Relaxed structures from a DFT study of the reaction Cl* + H* → HCl(g) (recombinative desorption) at the two atoms of one dimer (Si-Cl and Si-H) on otherwise H-covered Si0.25Ge0.75(001)-2×1

They can include metastable forms and reference structures, such as a clean host or a free molecule. Learned potentials proposed many of the starting structures, and made any amorphous part.

A slab (ClGe83H47Si29), relaxed in r2SCAN+rVV10 with the first 64 atoms held:
160
Lattice="15.8444 0 0 0 15.8444 0 0 0 25" pbc="T T F"
H 1.981 0.81 6
H 5.942 0.81 6
H 9.903 0.81 6
H 13.864 0.81 6
H 1.981 3.152 6
H 5.942 3.152 6
H 9.903 3.152 6
H 13.864 3.152 6
H 1.981 4.771 6
H 5.942 4.809 6.032
H 9.903 4.771 6
H 13.864 4.771 6
H 1.981 7.113 6
H 5.942 7.075 6.032
H 9.903 7.113 6
H 13.864 7.113 6
H 1.981 8.732 6
H 5.942 8.732 6
H 9.903 8.732 6
H 13.864 8.77 6.032
H 13.864 11.036 6.032
H 1.981 11.074 6
H 5.942 11.074 6
H 9.903 11.074 6
H 1.981 12.731 6.032
H 5.942 12.731 6.032
H 9.903 12.693 6
H 13.864 12.693 6
H 1.981 14.997 6.032
H 5.942 14.997 6.032
H 9.903 15.035 6
H 13.864 15.035 6
Ge 1.981 1.981 7
Ge 5.942 1.981 7
Ge 9.903 1.981 7
Ge 13.864 1.981 7
Ge 1.981 5.942 7
Si 5.942 5.942 7
Ge 9.903 5.942 7
Ge 13.864 5.942 7
Ge 1.981 9.903 7
Ge 5.942 9.903 7
Ge 9.903 9.903 7
Si 13.864 9.903 7
Si 1.981 13.864 7
Si 5.942 13.864 7
Ge 9.903 13.864 7
Ge 13.864 13.864 7
Ge 0 1.981 8.401
Ge 3.961 1.981 8.401
Si 7.922 1.981 8.401
Ge 11.883 1.981 8.401
Ge 0 5.942 8.401
Si 3.961 5.942 8.401
Ge 7.922 5.942 8.401
Ge 11.883 5.942 8.401
Ge 0 9.903 8.401
Ge 3.961 9.903 8.401
Ge 7.922 9.903 8.401
Si 11.883 9.903 8.401
Ge 0 13.864 8.401
Ge 3.961 13.864 8.401
Si 7.922 13.864 8.401
Ge 11.883 13.864 8.401
Si 7.89 0 9.721
Si 11.916 11.858 9.742
Ge 3.959 0 9.816
Ge 11.939 0 9.826
Si 15.813 0.003 9.792
Ge 7.885 3.935 9.789
Ge 3.996 3.992 9.782
Ge 11.919 3.963 9.819
Ge 15.804 3.961 9.812
Ge 0.004 7.923 9.821
Ge 3.964 7.894 9.793
Ge 7.893 7.922 9.811
Ge 11.923 7.948 9.785
Ge 3.951 11.88 9.82
Ge 7.899 11.909 9.788
Si 15.84 11.88 9.774
Ge 1.985 3.974 11.119
Ge 9.892 3.962 11.13
Si 1.992 7.951 11.126
Ge 9.914 7.957 11.136
Si 1.936 11.857 11.095
Ge 9.947 11.883 11.102
Si 1.936 15.83 11.076
Ge 9.857 15.812 11.084
Si 13.907 0.027 11.25
Ge 13.869 11.886 11.192
Ge 5.976 15.84 11.244
Ge 13.866 3.931 11.328
Ge 5.939 3.96 11.297
Ge 5.931 7.914 11.283
Ge 13.875 7.918 11.286
Ge 5.937 11.893 11.283
Ge 1.98 1.94 12.435
Si 1.982 9.911 12.407
Ge 1.985 13.852 12.407
Si 9.878 13.855 12.435
Ge 9.88 1.956 12.468
Ge 1.974 5.987 12.469
Ge 9.922 5.958 12.495
Si 9.914 9.923 12.454
Si 13.866 1.929 12.694
Ge 5.913 1.964 12.743
Ge 5.948 9.901 12.726
Ge 13.869 9.928 12.708
Ge 5.958 13.875 12.749
Ge 13.863 13.889 12.653
Ge 5.953 5.946 12.76
Ge 13.903 5.943 12.772
Si 3.833 13.879 13.944
Ge 11.745 13.869 13.933
Ge 0.078 1.975 13.975
Si 3.814 1.951 13.971
Ge 11.799 1.954 13.977
Ge 3.845 5.942 14.041
Si 0.144 5.974 14.01
Ge 0.151 9.875 13.96
Ge 3.814 9.914 13.961
Ge 8.072 9.928 13.99
Ge 11.753 9.894 13.986
Ge 0.107 13.856 13.979
Si 8.079 13.851 13.959
Ge 8.02 1.943 14.052
Ge 8.051 5.962 14.067
Ge 11.797 5.968 14.062
Ge 3.21 3.903 15.233
Ge 0.716 3.983 15.223
Si 0.727 7.91 15.215
Si 11.133 7.947 15.244
Si 8.724 7.961 15.223
Ge 0.755 11.872 15.242
Ge 3.241 11.932 15.212
Si 8.664 11.925 15.198
Ge 11.107 11.898 15.231
Ge 3.235 15.829 15.207
Si 8.665 15.777 15.209
Ge 11.111 15.824 15.244
Ge 8.688 3.942 15.313
Ge 11.184 3.938 15.276
Ge 3.171 7.944 15.275
Ge 0.74 15.841 15.252
H 0.17 7.952 16.599
H 3.812 11.923 16.638
H 8.116 11.933 16.585
H 8.138 15.721 16.605
H 3.795 15.81 16.638
H 3.736 3.871 16.676
H 11.734 3.892 16.712
H 0.176 3.966 16.662
H 3.706 8.008 16.713
H 11.619 7.996 16.654
H 0.211 11.852 16.68
H 11.659 11.93 16.665
H 0.217 15.832 16.698
H 11.657 15.791 16.681
H 8.173 3.948 16.761
Cl 8.002 8.022 17.177

A slab (Ge83H46Si29), relaxed in r2SCAN+rVV10 with the first 64 atoms held:
158
Lattice="15.8444 0 0 0 15.8444 0 0 0 25" pbc="T T F"
H 1.981 0.81 6
H 5.942 0.81 6
H 9.903 0.81 6
H 13.864 0.81 6
H 1.981 3.152 6
H 5.942 3.152 6
H 9.903 3.152 6
H 13.864 3.152 6
H 1.981 4.771 6
H 5.942 4.809 6.032
H 9.903 4.771 6
H 13.864 4.771 6
H 1.981 7.113 6
H 5.942 7.075 6.032
H 9.903 7.113 6
H 13.864 7.113 6
H 1.981 8.732 6
H 5.942 8.732 6
H 9.903 8.732 6
H 13.864 8.77 6.032
H 13.864 11.036 6.032
H 1.981 11.074 6
H 5.942 11.074 6
H 9.903 11.074 6
H 1.981 12.731 6.032
H 5.942 12.731 6.032
H 9.903 12.693 6
H 13.864 12.693 6
H 1.981 14.997 6.032
H 5.942 14.997 6.032
H 9.903 15.035 6
H 13.864 15.035 6
Ge 1.981 1.981 7
Ge 5.942 1.981 7
Ge 9.903 1.981 7
Ge 13.864 1.981 7
Ge 1.981 5.942 7
Si 5.942 5.942 7
Ge 9.903 5.942 7
Ge 13.864 5.942 7
Ge 1.981 9.903 7
Ge 5.942 9.903 7
Ge 9.903 9.903 7
Si 13.864 9.903 7
Si 1.981 13.864 7
Si 5.942 13.864 7
Ge 9.903 13.864 7
Ge 13.864 13.864 7
Ge 0 1.981 8.401
Ge 3.961 1.981 8.401
Si 7.922 1.981 8.401
Ge 11.883 1.981 8.401
Ge 0 5.942 8.401
Si 3.961 5.942 8.401
Ge 7.922 5.942 8.401
Ge 11.883 5.942 8.401
Ge 0 9.903 8.401
Ge 3.961 9.903 8.401
Ge 7.922 9.903 8.401
Si 11.883 9.903 8.401
Ge 0 13.864 8.401
Ge 3.961 13.864 8.401
Si 7.922 13.864 8.401
Ge 11.883 13.864 8.401
Si 7.892 0 9.72
Si 11.917 11.859 9.739
Ge 3.96 0 9.817
Ge 11.942 0 9.824
Si 15.816 0.003 9.79
Ge 7.876 3.932 9.78
Ge 3.992 3.992 9.782
Ge 11.916 3.963 9.817
Ge 15.798 3.962 9.814
Ge 0.002 7.923 9.823
Ge 3.967 7.894 9.795
Ge 7.906 7.922 9.818
Ge 11.925 7.948 9.791
Ge 3.949 11.88 9.82
Ge 7.896 11.912 9.782
Si 15.836 11.878 9.777
Ge 1.981 3.974 11.119
Ge 9.879 3.953 11.114
Si 1.992 7.952 11.125
Si 1.935 11.857 11.095
Ge 9.942 11.891 11.088
Si 1.938 15.83 11.075
Ge 9.86 15.812 11.081
Si 13.911 0.027 11.245
Ge 9.923 7.959 11.159
Ge 13.865 11.881 11.199
Ge 5.979 15.84 11.245
Ge 13.859 3.938 11.336
Ge 5.938 3.956 11.295
Ge 5.94 7.914 11.284
Ge 13.876 7.919 11.296
Ge 5.937 11.897 11.281
Ge 1.981 1.94 12.434
Si 1.98 9.911 12.407
Ge 1.986 13.852 12.406
Si 9.883 13.855 12.427
Ge 9.884 1.956 12.458
Ge 9.947 5.938 12.5
Ge 1.973 5.986 12.468
Si 9.935 9.945 12.457
Ge 13.866 13.892 12.648
Si 13.869 1.928 12.689
Ge 5.915 1.964 12.746
Ge 5.946 9.903 12.725
Ge 13.856 9.924 12.727
Ge 5.952 5.944 12.759
Ge 13.892 5.948 12.792
Ge 5.962 13.875 12.751
Si 3.834 13.879 13.943
Ge 11.75 13.872 13.925
Ge 8.029 1.936 14.046
Ge 0.079 1.975 13.974
Si 3.815 1.951 13.971
Ge 11.803 1.956 13.968
Ge 3.844 5.94 14.04
Si 0.144 5.976 14.01
Ge 0.149 9.874 13.961
Ge 3.812 9.915 13.961
Ge 11.742 9.858 14.024
Ge 8.065 9.975 14.004
Ge 0.107 13.856 13.978
Si 8.088 13.856 13.954
Ge 8.039 5.911 14.096
Ge 11.79 6.019 14.105
Si 9.041 7.947 14.807
Ge 3.209 3.902 15.232
Ge 0.716 3.984 15.222
Si 0.728 7.91 15.217
Ge 0.753 11.871 15.241
Ge 3.24 11.935 15.211
Ge 11.144 11.901 15.231
Si 8.703 11.954 15.211
Ge 3.235 15.829 15.206
Si 8.675 15.776 15.205
Ge 11.12 15.827 15.236
Ge 8.734 3.906 15.328
Ge 11.226 3.944 15.275
Ge 3.171 7.943 15.272
Ge 0.74 15.841 15.251
Si 11.243 7.959 15.459
H 0.175 7.951 16.602
H 3.812 11.924 16.638
H 8.138 11.952 16.592
H 8.145 15.721 16.599
H 3.795 15.81 16.637
H 3.738 3.872 16.676
H 11.75 3.861 16.718
H 0.178 3.964 16.662
H 3.711 8.007 16.709
H 0.212 11.855 16.68
H 11.674 11.965 16.672
H 0.218 15.832 16.697
H 11.667 15.794 16.672
H 8.196 3.928 16.769

A slab (Ge83H46Si29), relaxed in r2SCAN+rVV10 with the first 64 atoms held:
158
Lattice="15.8444 0 0 0 15.8444 0 0 0 25" pbc="T T F"
H 1.981 0.81 6
H 5.942 0.81 6
H 9.903 0.81 6
H 13.864 0.81 6
H 1.981 3.152 6
H 5.942 3.152 6
H 9.903 3.152 6
H 13.864 3.152 6
H 1.981 4.771 6
H 5.942 4.809 6.032
H 9.903 4.771 6
H 13.864 4.771 6
H 1.981 7.113 6
H 5.942 7.075 6.032
H 9.903 7.113 6
H 13.864 7.113 6
H 1.981 8.732 6
H 5.942 8.732 6
H 9.903 8.732 6
H 13.864 8.77 6.032
H 13.864 11.036 6.032
H 1.981 11.074 6
H 5.942 11.074 6
H 9.903 11.074 6
H 1.981 12.731 6.032
H 5.942 12.731 6.032
H 9.903 12.693 6
H 13.864 12.693 6
H 1.981 14.997 6.032
H 5.942 14.997 6.032
H 9.903 15.035 6
H 13.864 15.035 6
Ge 1.981 1.981 7
Ge 5.942 1.981 7
Ge 9.903 1.981 7
Ge 13.864 1.981 7
Ge 1.981 5.942 7
Si 5.942 5.942 7
Ge 9.903 5.942 7
Ge 13.864 5.942 7
Ge 1.981 9.903 7
Ge 5.942 9.903 7
Ge 9.903 9.903 7
Si 13.864 9.903 7
Si 1.981 13.864 7
Si 5.942 13.864 7
Ge 9.903 13.864 7
Ge 13.864 13.864 7
Ge 0 1.981 8.401
Ge 3.961 1.981 8.401
Si 7.922 1.981 8.401
Ge 11.883 1.981 8.401
Ge 0 5.942 8.401
Si 3.961 5.942 8.401
Ge 7.922 5.942 8.401
Ge 11.883 5.942 8.401
Ge 0 9.903 8.401
Ge 3.961 9.903 8.401
Ge 7.922 9.903 8.401
Si 11.883 9.903 8.401
Ge 0 13.864 8.401
Ge 3.961 13.864 8.401
Si 7.922 13.864 8.401
Ge 11.883 13.864 8.401
Si 7.888 0 9.719
Si 11.919 11.861 9.736
Ge 3.956 0.001 9.814
Ge 11.937 0 9.826
Si 15.811 0.003 9.793
Ge 7.887 3.935 9.787
Ge 4.004 3.993 9.785
Ge 11.928 3.959 9.81
Ge 15.81 3.961 9.811
Ge 0.002 7.923 9.823
Ge 3.967 7.894 9.796
Ge 7.89 7.922 9.817
Ge 11.908 7.948 9.792
Ge 3.957 11.878 9.823
Ge 7.899 11.91 9.786
Si 15.842 11.88 9.773
Ge 1.989 3.975 11.119
Ge 9.904 3.951 11.112
Si 1.991 7.952 11.125
Si 1.939 11.857 11.094
Ge 9.951 11.888 11.089
Si 1.935 15.83 11.075
Ge 9.855 15.81 11.082
Ge 9.903 7.958 11.161
Ge 13.869 11.892 11.187
Ge 5.972 15.841 11.24
Si 13.903 0.027 11.251
Ge 13.868 3.927 11.324
Ge 5.947 3.969 11.307
Ge 5.929 7.915 11.295
Ge 13.865 7.919 11.285
Ge 5.942 11.886 11.292
Ge 1.979 1.941 12.434
Si 1.981 9.911 12.406
Ge 1.984 13.852 12.406
Si 9.874 13.853 12.428
Ge 9.875 1.955 12.459
Ge 9.89 5.935 12.499
Ge 1.972 5.987 12.469
Si 9.889 9.943 12.461
Si 13.863 1.929 12.696
Ge 5.911 1.964 12.739
Ge 5.963 9.897 12.749
Ge 13.874 9.931 12.701
Ge 5.956 13.877 12.744
Ge 13.861 13.89 12.655
Ge 13.905 5.942 12.766
Ge 5.967 5.953 12.785
Si 3.832 13.879 13.942
Ge 11.738 13.874 13.929
Ge 8.016 1.945 14.043
Ge 11.791 1.95 13.972
Ge 0.077 1.975 13.975
Si 3.813 1.952 13.969
Ge 3.844 5.944 14.04
Si 0.143 5.973 14.011
Ge 0.151 9.878 13.961
Ge 3.814 9.912 13.959
Ge 8.083 9.889 14.037
Ge 11.764 9.952 13.995
Ge 0.106 13.857 13.978
Si 8.074 13.856 13.951
Ge 11.811 5.913 14.084
Ge 8.062 6.02 14.116
Si 10.803 7.935 14.803
Ge 3.208 3.905 15.231
Ge 0.715 3.982 15.223
Si 0.72 7.91 15.215
Ge 0.754 11.874 15.242
Ge 3.24 11.932 15.209
Si 8.628 11.93 15.198
Ge 3.234 15.83 15.205
Si 8.657 15.78 15.201
Ge 11.102 15.825 15.24
Ge 8.645 3.949 15.311
Ge 11.138 3.904 15.295
Ge 3.163 7.944 15.273
Ge 11.069 11.931 15.25
Ge 0.739 15.842 15.251
Si 8.605 7.975 15.465
H 0.16 7.952 16.598
H 3.808 11.925 16.637
H 8.103 11.969 16.595
H 8.128 15.724 16.596
H 3.792 15.81 16.636
H 3.732 3.871 16.676
H 11.716 3.878 16.719
H 0.173 3.966 16.662
H 3.696 8.008 16.713
H 0.208 11.853 16.679
H 11.644 11.944 16.674
H 0.215 15.832 16.697
H 11.651 15.791 16.676
H 8.162 3.913 16.771
